Relaxed surfaces of HfTi2Mo3C6 (R3m)

Miller indices refer to the conventional cell with roughly a = 3.0 Å, c = 47.1 Å. A slab's termination, or an adsorbate's site, needn't be the most stable one. Unless it was free, the lattice is the bulk crystal's, which may come from another functional.

A (01-12) slab (24 C, 4 Hf, 12 Mo and 8 Ti atoms), relaxed in r2SCAN with the first 20 atoms held:
48
Lattice="3.0448 0 0 0 15.8095 0 0 0 27.2319" pbc="T T F"
C 0 8.561 11.446
Ti 1.522 1.931 11.588
Mo 0 12.356 11.87
C 0 0.582 12.322
Ti 1.522 9.715 12.459
Mo 0 4.329 12.741
Hf 1.522 14.911 13.041
Mo 0 7.097 13.051
C 1.522 2.987 13.475
C 0 10.873 13.473
C 1.522 5.623 13.77
C 0 13.419 13.758
C 1.522 8.268 14.066
Ti 0 1.638 14.209
Mo 1.522 12.063 14.491
C 1.522 0.289 14.942
Ti 0 9.422 15.08
Mo 1.522 4.036 15.362
Mo 1.522 6.804 15.671
Hf 0 14.618 15.661
Mo 0 4.904 7.791
Mo 0 7.685 8.124
C 1.522 3.569 8.23
C 1.522 6.205 8.674
C 1.522 8.897 8.863
Ti 0 2.251 9.035
C 1.522 0.888 9.586
Ti 0 9.985 9.952
Mo 1.522 4.618 10.18
Hf 0 15.252 10.365
Mo 1.522 7.388 10.498
C 0 3.253 10.854
C 1.522 11.171 10.86
C 1.522 13.735 11.068
C 0 5.903 11.207
C 0 5.365 16.025
C 0 2.652 16.147
C 1.522 10.587 16.104
C 1.522 13.157 16.453
C 0 7.993 16.708
Ti 1.522 1.284 16.789
Mo 0 11.782 17.122
Ti 1.522 9.159 17.61
C 0 15.78 17.65
Hf 1.522 14.312 18.369
C 0 10.228 18.704
C 0 12.829 19.118
Mo 1.522 11.419 19.535

A (01-15) slab (30 C, 5 Hf, 15 Mo and 10 Ti atoms), relaxed in r2SCAN with the first 25 atoms held:
60
Lattice="3.0448 0 0 1.5224 16.3145 0 0 0 28.7258" pbc="T T F"
C 3.045 4.881 11.862
C 1.522 15.742 12.162
C 1.522 10.11 12.412
C 3.045 7.443 12.579
Hf 3.045 14.166 12.634
C 1.522 12.577 13.102
Mo 3.045 3.059 13.178
Mo 3.045 11.121 13.608
C 1.522 1.616 13.687
Ti 1.522 8.42 13.765
Mo 3.045 5.741 13.928
Ti 3.045 0.167 14.194
C 1.522 4.171 14.401
C 3.045 15.031 14.701
C 3.045 9.4 14.952
C 1.522 6.733 15.118
Hf 1.522 13.455 15.173
C 3.045 11.867 15.642
Mo 1.522 2.348 15.717
Mo 1.522 10.411 16.147
C 3.045 0.905 16.226
Ti 3.045 7.709 16.304
Mo 1.522 5.031 16.468
Ti 3.045 15.771 16.734
C 3.045 3.46 16.941
C 3.045 8.59 7.775
Mo 3.045 4.411 8.293
C 1.522 3.031 8.612
Ti 1.522 9.718 8.808
Mo 3.045 7.228 9.029
Ti 3.045 1.607 9.197
C 1.522 5.56 9.329
C 1.522 0.181 9.516
C 3.045 10.829 9.83
Hf 1.522 14.947 10.043
C 1.522 8.167 10.161
C 3.045 13.338 10.459
Mo 1.522 3.772 10.662
Mo 1.522 11.868 10.98
C 3.045 2.313 11.143
Ti 3.045 9.162 11.301
Mo 1.522 6.443 11.465
Ti 1.522 0.875 11.678
C 1.522 14.303 17.288
C 1.522 8.695 17.527
C 3.045 6.038 17.675
Hf 3.045 12.718 17.76
Mo 3.045 1.57 18.236
C 1.522 11.166 18.283
Mo 3.045 9.71 18.722
C 1.522 0.152 18.789
Mo 3.045 4.25 18.822
Ti 1.522 7.055 18.828
C 1.522 2.958 19.105
Ti 1.522 14.989 19.239
C 3.045 13.577 19.885
C 3.045 7.939 20.04
Hf 1.522 12 20.37
C 3.045 10.431 20.878
Mo 1.522 8.982 21.058

A (01-18) slab (30 C, 5 Hf, 15 Mo and 10 Ti atoms), relaxed in r2SCAN with the first 21 atoms held:
60
Lattice="3.0448 0 0 0 17.2132 0 0 0 27.3172" pbc="T T F"
Mo 1.522 8.656 11.521
Mo 0 16.881 12.314
C 0 4.093 12.368
C 1.522 6.755 12.597
C 1.522 15.378 12.604
Ti 0 13.871 12.892
C 1.522 12.362 13.18
Hf 0 10.733 13.414
Mo 0 2.21 13.452
C 1.522 9.093 13.643
C 1.522 0.587 13.688
Ti 1.522 4.883 13.685
Mo 0 7.578 13.928
Mo 1.522 15.803 14.721
C 1.522 3.015 14.775
C 0 5.678 15.004
C 0 14.301 15.011
Ti 1.522 12.793 15.299
C 0 11.284 15.587
Hf 1.522 9.656 15.821
Mo 1.522 1.133 15.858
Mo 0 1.725 7.701
C 1.522 0.313 7.781
C 0 5.936 7.762
Ti 0 16.033 8.137
C 1.522 14.558 8.205
Hf 0 12.973 8.506
Mo 0 4.401 8.818
C 1.522 11.204 8.751
C 1.522 2.705 8.907
Ti 1.522 6.915 8.868
Mo 0 9.879 9.254
Mo 1.522 0.742 9.934
C 1.522 5.181 10.055
C 0 7.865 10.115
C 0 16.445 10.174
Ti 1.522 14.96 10.479
C 0 13.465 10.666
Hf 1.522 11.886 10.999
Mo 1.522 3.265 11.123
C 0 10.225 11.226
C 0 1.643 11.314
Ti 0 5.995 11.313
C 0 16.764 16.031
Ti 0 3.765 16.066
C 0 8.033 16.126
Mo 1.522 6.52 16.304
Mo 0 14.654 17.086
C 0 1.94 17.244
C 1.522 4.586 17.337
C 1.522 13.184 17.434
Ti 0 11.639 17.653
Mo 0 0.011 18.056
C 1.522 10.176 18.075
C 1.522 15.914 18.126
Hf 0 8.507 18.323
Ti 1.522 2.873 18.544
Mo 0 5.375 18.602
C 1.522 6.922 18.662
C 0 3.833 19.664

A (10-11) slab (24 C, 4 Hf, 12 Mo and 8 Ti atoms), relaxed in r2SCAN with the first 20 atoms held:
48
Lattice="3.0448 0 0 -1.5224 15.736 0 0 0 26.8526" pbc="T T F"
C 1.522 4.032 11.236
Hf 1.522 0.129 11.454
Ti 0 10.644 11.746
Ti 0 2.824 12.184
C 1.522 14.512 12.41
C 1.522 11.955 12.553
Mo 1.522 8.162 12.766
Mo 1.522 5.38 12.921
C 1.522 1.616 13.132
Mo 0 13.298 13.359
C 0 9.484 13.572
C 0 6.828 13.72
C 0 4.179 13.869
Hf 0 0.276 14.087
Ti 1.522 10.791 14.379
Ti 1.522 2.971 14.817
C 0 14.66 15.043
C 0 12.102 15.186
Mo 0 8.309 15.398
Mo 0 5.528 15.554
Mo 1.522 7.877 7.791
Mo 1.522 5.096 7.955
C 0 9.217 8.308
C 0 3.852 8.619
C 0 6.538 8.597
Ti 1.522 10.411 9.161
Ti 1.522 2.692 9.64
C 0 13.399 9.566
C 0 11.931 9.741
Mo 0 8.031 10.192
Mo 0 5.242 10.347
C 0 1.451 10.452
Mo 1.522 13.097 10.811
C 1.522 9.372 10.943
C 1.522 6.69 11.141
C 0 1.769 15.811
C 1.522 6.937 15.992
Mo 1.522 13.461 16.013
C 1.522 9.658 16.223
C 1.522 4.283 16.59
Hf 1.522 0.415 16.76
Ti 0 10.978 16.939
Ti 0 3.068 17.408
C 1.522 14.861 17.778
C 1.522 12.213 17.859
Mo 0 13.554 18.468
C 1.522 1.841 18.579
Hf 0 0.598 19.431

A (0 1 -1 11) slab (30 C, 5 Hf, 15 Mo and 10 Ti atoms), relaxed in r2SCAN with the first 23 atoms held:
60
Lattice="3.0448 0 0 1.5224 18.4481 0 0 0 26.8025" pbc="T T F"
Mo 3.045 0.695 11.36
Ti 1.522 16.083 11.541
C 3.045 17.615 11.452
Hf 1.522 12.904 11.649
C 3.045 14.549 11.63
Mo 1.522 9.709 11.747
C 3.045 11.248 11.662
C 3.045 5.075 11.991
C 1.522 7.685 12.565
C 1.522 1.427 12.843
Mo 3.045 3.067 12.82
Ti 1.522 5.687 13.4
Mo 3.045 17.761 13.606
C 1.522 16.233 13.698
Ti 3.045 14.701 13.787
C 1.522 9.866 13.908
Hf 3.045 11.522 13.895
C 1.522 13.167 13.875
Mo 3.045 8.327 13.993
C 1.522 3.693 14.237
C 3.045 6.303 14.811
C 3.045 0.045 15.088
Mo 1.522 1.685 15.066
C 3.045 7.388 7.673
Mo 3.045 5.682 8.511
C 1.522 4.031 8.577
Ti 1.522 8.216 8.854
C 3.045 0.59 9.145
Mo 1.522 2.057 9.219
C 1.522 12.578 9.336
C 1.522 15.995 9.265
Hf 3.045 14.38 9.381
Ti 3.045 17.483 9.36
Mo 3.045 11.2 9.646
C 1.522 6.388 9.828
C 3.045 9.086 10.219
C 3.045 2.744 10.684
Mo 1.522 4.396 10.681
Ti 3.045 7.083 11.178
Ti 3.045 4.265 15.624
Mo 1.522 16.386 15.784
C 3.045 14.812 15.891
Ti 1.522 13.274 15.987
Mo 1.522 6.958 16.224
Hf 1.522 10.091 16.19
C 3.045 11.753 16.17
C 3.045 8.471 16.258
C 3.045 2.281 16.546
C 1.522 4.906 16.99
Mo 3.045 0.28 17.151
C 3.045 17.196 17.214
Mo 3.045 14.979 17.861
Ti 1.522 3.042 17.964
Ti 3.045 11.884 18.234
C 1.522 13.646 18.206
Mo 3.045 5.521 18.349
Hf 3.045 8.66 18.508
C 1.522 10.417 18.483
C 1.522 7.059 18.621
C 3.045 3.845 19.189

A (0 1 -1 14) slab (30 C, 5 Hf, 15 Mo and 10 Ti atoms), relaxed in r2SCAN with the first 24 atoms held:
60
Lattice="3.0448 0 0 0 19.9568 0 0 0 25.1009" pbc="T T F"
Ti 1.522 4.444 10.766
C 1.522 2.369 11.373
Mo 0 7.001 11.652
C 1.522 8.54 11.741
C 0 18.605 11.808
Hf 0 10.187 11.914
Mo 1.522 0.28 11.97
C 1.522 11.824 12.08
C 0 4.897 12.237
Ti 0 13.357 12.164
C 1.522 14.89 12.248
Mo 0 16.418 12.329
Ti 0 2.818 12.842
C 0 0.743 13.449
Mo 1.522 5.375 13.728
C 0 6.914 13.816
C 1.522 16.979 13.884
Hf 1.522 8.561 13.99
Mo 0 18.611 14.046
C 0 10.198 14.156
Ti 1.522 11.731 14.24
C 1.522 3.271 14.313
C 0 13.264 14.324
Mo 1.522 14.792 14.405
C 1.522 11.713 7.506
Mo 0 10.305 7.715
Hf 0 13.551 7.686
C 1.522 15.156 7.757
C 0 1.72 7.854
Mo 1.522 3.227 8.012
Ti 0 16.625 8.047
C 0 8.207 8.055
C 1.522 18.177 8.051
Mo 0 19.619 8.304
Ti 0 6.266 8.74
C 0 3.983 9.269
Mo 1.522 8.645 9.58
C 0 10.246 9.689
C 1.522 0.187 9.814
Hf 1.522 11.898 9.848
C 0 13.507 9.895
Mo 0 1.864 9.968
C 1.522 6.545 10.116
Ti 1.522 15.003 10.073
C 0 16.514 10.133
Mo 1.522 18.018 10.274
Ti 1.522 1.233 14.903
C 1.522 19.116 15.513
Mo 0 3.651 15.728
C 0 15.258 15.93
C 1.522 5.188 16.067
Hf 0 6.813 16.092
Ti 0 10.034 16.244
Mo 1.522 17.025 16.202
C 1.522 8.552 16.304
Mo 0 13.136 16.305
C 0 1.755 16.382
C 1.522 11.765 16.456
Ti 0 19.558 16.784
C 0 17.642 17.374

A (0 1 -1 14) slab (60 C, 10 Hf, 30 Mo and 20 Ti atoms), relaxed in r2SCAN with the first 48 atoms held:
120
Lattice="6.0896 0 0 0 19.9568 0 0 0 25.9869" pbc="T T F"
Ti 0 0.35 10.974
Ti 3.045 0.35 10.974
C 0 11.847 11.047
C 3.045 11.847 11.047
C 1.522 1.883 11.058
C 4.567 1.883 11.058
Mo 0 3.411 11.139
Mo 3.045 3.411 11.139
Ti 0 9.768 11.652
Ti 3.045 9.768 11.652
C 0 7.692 12.259
C 3.045 7.692 12.259
Mo 1.522 12.325 12.538
Mo 4.567 12.325 12.538
C 0 13.863 12.627
C 3.045 13.863 12.627
C 1.522 3.971 12.694
C 4.567 3.971 12.694
Hf 1.522 15.51 12.8
Hf 4.567 15.51 12.8
Mo 0 5.604 12.856
Mo 3.045 5.604 12.856
C 0 17.147 12.966
C 3.045 17.147 12.966
C 0 0.257 13.134
C 3.045 0.257 13.134
C 1.522 10.221 13.123
C 4.567 10.221 13.123
Ti 1.522 18.681 13.05
Ti 4.567 18.681 13.05
Mo 1.522 1.785 13.215
Mo 4.567 1.785 13.215
Ti 1.522 8.142 13.728
Ti 4.567 8.142 13.728
C 1.522 6.066 14.335
C 4.567 6.066 14.335
Mo 0 10.699 14.614
Mo 3.045 10.699 14.614
C 1.522 12.237 14.703
C 4.567 12.237 14.703
C 0 2.346 14.77
C 3.045 2.346 14.77
Mo 1.522 3.978 14.932
Mo 4.567 3.978 14.932
Hf 0 13.884 14.876
Hf 3.045 13.884 14.876
C 1.522 15.521 15.042
C 4.567 15.521 15.042
Ti 0 12.888 7.733
C 0.001 10.897 8.203
C 0 17.089 8.4
C 3.045 17.065 8.362
Mo 1.499 15.669 8.558
Mo 4.591 15.669 8.558
Hf 1.525 18.882 8.578
Hf 4.565 18.881 8.578
C 0 0.54 8.659
C 3.045 0.544 8.67
C 1.473 7.125 8.716
C 4.616 7.122 8.713
Mo 3.047 8.452 8.84
C 0 3.568 8.937
C 3.045 3.579 8.937
Mo 0 8.848 8.892
C 1.52 13.454 8.884
C 4.57 13.454 8.884
Ti 1.523 2.002 8.961
Ti 4.567 2.001 8.96
Mo 1.505 5.022 9.166
Mo 4.584 5.022 9.168
Ti 1.488 11.403 9.646
Ti 4.602 11.403 9.645
C 1.528 9.289 10.203
C 4.562 9.291 10.205
Mo 3.045 13.903 10.401
Mo 0 13.96 10.463
C 1.525 15.526 10.54
C 4.565 15.526 10.541
C 0 5.535 10.68
C 3.045 5.532 10.685
Hf 0 17.211 10.734
Hf 3.045 17.201 10.721
Mo 1.508 7.204 10.848
Mo 4.583 7.208 10.845
C 1.523 18.816 10.784
C 4.566 18.816 10.785
C 3.062 8.593 15.146
C 6.072 8.592 15.148
Ti 3.046 17.04 15.066
Ti 6.088 17.041 15.068
C 4.567 18.574 15.148
Mo 0.019 0.212 15.242
Mo 3.026 0.211 15.241
C 1.523 18.571 15.15
Ti 0.035 6.517 15.834
Ti 3.01 6.517 15.835
C 0.003 4.437 16.427
C 3.043 4.437 16.426
Mo 1.522 9.008 16.549
C 4.568 0.733 16.645
Mo 4.568 8.963 16.587
C 1.523 0.781 16.831
Mo 3.106 2.395 16.955
Mo 6.029 2.395 16.956
C 3.057 10.525 16.961
C 6.077 10.525 16.963
Hf 1.522 12.144 16.983
Hf 4.567 12.144 16.975
Ti 1.523 15.386 17.122
Ti 4.566 15.386 17.122
Mo 1.523 18.508 17.125
Mo 4.567 18.501 17.117
C 4.567 7.069 17.237
C 1.523 7.293 17.235
C 0 13.899 17.187
C 3.045 13.9 17.186
C 0.004 17.135 17.303
C 3.041 17.133 17.304
Ti 4.568 4.888 17.679
C 4.566 2.911 18.223
